Relaxed structures: BiAsSe3

In BiAsSe3, every Se atom was replaced by S or Te. Each began in the structure of BiAsSe3, and the atoms and the lattice relaxed within its symmetry.

BiAsSe3 (R3m), relaxed in HSE06+D3 (VASP):
{"group": "R3m", "cell": {"a": 3.932, "c": 28.891}, "sites": [["As", "3a", 0, 0, 0.7915], ["Bi", "3a", 0, 0, 0.9971], ["Se", "3a", 0, 0, 0.1714], ["Se", "3a", 0, 0, 0.4003], ["Se", "3a", 0, 0, 0.6065]]}

BiAsSe3 (R3m), relaxed in rVV10 (our DFT code):
{"group": "R3m", "cell": {"a": 4.055, "c": 28.359}, "sites": [["As", "3a", 0, 0, 0.7943], ["Bi", "3a", 0, 0, 0.9946], ["Se", "3a", 0, 0, 0.1764], ["Se", "3a", 0, 0, 0.3997], ["Se", "3a", 0, 0, 0.6018]]}

BiAsSe3 (R3m), relaxed in LDA (VASP):
{"group": "R3m", "cell": {"a": 3.927, "c": 27.255}, "sites": [["As", "3a", 0, 0, 0.7944], ["Bi", "3a", 0, 0, 0.9943], ["Se", "3a", 0, 0, 0.1779], ["Se", "3a", 0, 0, 0.4007], ["Se", "3a", 0, 0, 0.5994]]}

BiAsSe3 (R3m), relaxed in r2SCAN+D4 (VASP):
{"group": "R3m", "cell": {"a": 3.954, "c": 28.825}, "sites": [["As", "3a", 0, 0, 0.7919], ["Bi", "3a", 0, 0, 0.9969], ["Se", "3a", 0, 0, 0.1724], ["Se", "3a", 0, 0, 0.3999], ["Se", "3a", 0, 0, 0.6057]]}

BiAsS3 (R3m), unstable to distortion according to a learned potential, relaxed in rVV10 (our DFT code):
{"group": "R3m", "cell": {"a": 3.891, "c": 27.395}, "sites": [["As", "3a", 0, 0, 0.2058], ["Bi", "3a", 0, 0, 0.0052], ["S", "3a", 0, 0, 0.3959], ["S", "3a", 0, 0, 0.6002], ["S", "3a", 0, 0, 0.8261]]}

BiAsS3 (R3m), unstable to distortion according to a learned potential, relaxed in r2SCAN+D3(BJ) (our DFT code):
{"group": "R3m", "cell": {"a": 3.804, "c": 27.613}, "sites": [["As", "3a", 0, 0, 0.7924], ["Bi", "3a", 0, 0, 0.9964], ["S", "3a", 0, 0, 0.1711], ["S", "3a", 0, 0, 0.4002], ["S", "3a", 0, 0, 0.6068]]}

BiAsS3 (R3m), unstable to distortion according to a learned potential, relaxed in LDA (VASP):
{"group": "R3m", "cell": {"a": 3.772, "c": 26.411}, "sites": [["As", "3a", 0, 0, 0.2057], ["Bi", "3a", 0, 0, 0.0054], ["S", "3a", 0, 0, 0.3983], ["S", "3a", 0, 0, 0.599], ["S", "3a", 0, 0, 0.8247]]}

BiAsS3 (R3m), unstable to distortion according to a learned potential, relaxed in r2SCAN+D4 (VASP):
{"group": "R3m", "cell": {"a": 3.807, "c": 27.787}, "sites": [["As", "3a", 0, 0, 0.208], ["Bi", "3a", 0, 0, 0.0031], ["S", "3a", 0, 0, 0.3925], ["S", "3a", 0, 0, 0.5999], ["S", "3a", 0, 0, 0.8297]]}

BiAsTe3 (R3m), relaxed in HSE06+D3 (VASP):
{"group": "R3m", "cell": {"a": 4.195, "c": 30.211}, "sites": [["As", "3a", 0, 0, 0.208], ["Bi", "3a", 0, 0, 0.0032], ["Te", "3a", 0, 0, 0.3964], ["Te", "3a", 0, 0, 0.5996], ["Te", "3a", 0, 0, 0.8259]]}

BiAsTe3 (R3m), relaxed in rVV10 (our DFT code):
{"group": "R3m", "cell": {"a": 4.328, "c": 30.213}, "sites": [["As", "3a", 0, 0, 0.7937], ["Bi", "3a", 0, 0, 0.9954], ["Te", "3a", 0, 0, 0.177], ["Te", "3a", 0, 0, 0.3995], ["Te", "3a", 0, 0, 0.6011]]}

BiAsTe3 (R3m), relaxed in r2SCAN+D3(BJ) (our DFT code):
{"group": "R3m", "cell": {"a": 4.215, "c": 30.506}, "sites": [["As", "3a", 0, 0, 0.2083], ["Bi", "3a", 0, 0, 0.0029], ["Te", "3a", 0, 0, 0.3958], ["Te", "3a", 0, 0, 0.6], ["Te", "3a", 0, 0, 0.8261]]}

BiAsTe3 (R3m), relaxed in LDA (VASP):
{"group": "R3m", "cell": {"a": 4.192, "c": 29.034}, "sites": [["As", "3a", 0, 0, 0.2062], ["Bi", "3a", 0, 0, 0.0048], ["Te", "3a", 0, 0, 0.4012], ["Te", "3a", 0, 0, 0.5994], ["Te", "3a", 0, 0, 0.8215]]}

BiAsTe3 (R3m), relaxed in r2SCAN+D4 (VASP):
{"group": "R3m", "cell": {"a": 4.221, "c": 30.696}, "sites": [["As", "3a", 0, 0, 0.2087], ["Bi", "3a", 0, 0, 0.0026], ["Te", "3a", 0, 0, 0.3952], ["Te", "3a", 0, 0, 0.6001], ["Te", "3a", 0, 0, 0.8267]]}

BiAsS3 (R3m), held on the lattice of BiAsSe3, relaxed in HSE06+D3 (VASP):
{"group": "R3m", "cell": {"a": 3.932, "c": 28.846}, "sites": [["As", "3a", 0, 0, 0.2118], ["Bi", "3a", 0, 0, 0.9995], ["S", "3a", 0, 0, 0.3839], ["S", "3a", 0, 0, 0.6002], ["S", "3a", 0, 0, 0.8377]]}

BiAsS3 (R3m), held on the lattice of BiAsSe3, relaxed in rVV10 (our DFT code):
{"group": "R3m", "cell": {"a": 4.055, "c": 28.358}, "sites": [["As", "3a", 0, 0, 0.7911], ["Bi", "3a", 0, 0, 0.9977], ["S", "3a", 0, 0, 0.1673], ["S", "3a", 0, 0, 0.3991], ["S", "3a", 0, 0, 0.6115]]}

BiAsS3 (R3m), held on the lattice of BiAsSe3, relaxed in r2SCAN+D3(BJ) (our DFT code):
{"group": "R3m", "cell": {"a": 3.951, "c": 28.669}, "sites": [["As", "3a", 0, 0, 0.211], ["Bi", "3a", 0, 0, 0.0003], ["S", "3a", 0, 0, 0.3855], ["S", "3a", 0, 0, 0.6006], ["S", "3a", 0, 0, 0.8358]]}

BiAsS3 (R3m), held on the lattice of BiAsSe3, relaxed in LDA (VASP):
{"group": "R3m", "cell": {"a": 3.927, "c": 27.253}, "sites": [["As", "3a", 0, 0, 0.791], ["Bi", "3a", 0, 0, 0.9979], ["S", "3a", 0, 0, 0.1682], ["S", "3a", 0, 0, 0.4001], ["S", "3a", 0, 0, 0.6096]]}

BiAsS3 (R3m), held on the lattice of BiAsSe3, relaxed in r2SCAN+D4 (VASP):
{"group": "R3m", "cell": {"a": 3.954, "c": 28.817}, "sites": [["As", "3a", 0, 0, 0.2115], ["Bi", "3a", 0, 0, 0.9997], ["S", "3a", 0, 0, 0.3847], ["S", "3a", 0, 0, 0.6007], ["S", "3a", 0, 0, 0.8366]]}
